Relaxed crystal structures

Zr2CBi (P63/mmc), relaxed in r2SCAN:
{"group": "P6_3/mmc", "cell": {"a": 3.478, "c": 14.372}, "sites": [["Zr", "4f", "1/3", "2/3", 0.5831], ["C", "2a", 0, 0, 0], ["Bi", "2c", "1/3", "2/3", 0.25]]}

Zr2InC (P63/mmc), relaxed in r2SCAN:
{"group": "P6_3/mmc", "cell": {"a": 3.363, "c": 15.028}, "sites": [["Zr", "4f", "1/3", "2/3", 0.5824], ["C", "2a", 0, 0, 0], ["In", "2c", "1/3", "2/3", 0.25]]}

V2AlC (P63/mmc), relaxed in r2SCAN:
{"group": "P6_3/mmc", "cell": {"a": 2.885, "c": 13.117}, "sites": [["V", "4f", "1/3", "2/3", 0.5856], ["C", "2a", 0, 0, 0], ["Al", "2c", "1/3", "2/3", 0.25]]}

Ta2GaC (P63/mmc), relaxed in r2SCAN:
{"group": "P6_3/mmc", "cell": {"a": 3.105, "c": 13.572}, "sites": [["Ta", "4f", "1/3", "2/3", 0.5909], ["C", "2a", 0, 0, 0], ["Ga", "2c", "1/3", "2/3", 0.25]]}

Zr2CdC (P63/mmc), relaxed in r2SCAN:
{"group": "P6_3/mmc", "cell": {"a": 3.334, "c": 15.272}, "sites": [["Zr", "4f", "1/3", "2/3", 0.5821], ["C", "2a", 0, 0, 0], ["Cd", "2c", "1/3", "2/3", 0.25]]}

Zr2SnC (P63/mmc), relaxed in r2SCAN:
{"group": "P6_3/mmc", "cell": {"a": 3.379, "c": 14.621}, "sites": [["Zr", "4f", "1/3", "2/3", 0.5851], ["C", "2a", 0, 0, 0], ["Sn", "2c", "1/3", "2/3", 0.25]]}

Ti2GaC (P63/mmc), relaxed in r2SCAN:
{"group": "P6_3/mmc", "cell": {"a": 3.068, "c": 13.357}, "sites": [["Ti", "4f", "1/3", "2/3", 0.5855], ["C", "2a", 0, 0, 0], ["Ga", "2c", "1/3", "2/3", 0.25]]}

Ti2AlC (P63/mmc), relaxed in r2SCAN:
{"group": "P6_3/mmc", "cell": {"a": 3.055, "c": 13.717}, "sites": [["Ti", "4f", "1/3", "2/3", 0.5834], ["C", "2a", 0, 0, 0], ["Al", "2c", "1/3", "2/3", 0.25]]}

Zr2AlC (P63/mmc), relaxed in r2SCAN:
{"group": "P6_3/mmc", "cell": {"a": 3.319, "c": 14.585}, "sites": [["Zr", "4f", "1/3", "2/3", 0.5868], ["C", "2a", 0, 0, 0], ["Al", "2c", "1/3", "2/3", 0.25]]}

Ti2InC (P63/mmc), relaxed in r2SCAN:
{"group": "P6_3/mmc", "cell": {"a": 3.132, "c": 14.139}, "sites": [["Ti", "4f", "1/3", "2/3", 0.5785], ["C", "2a", 0, 0, 0], ["In", "2c", "1/3", "2/3", 0.25]]}
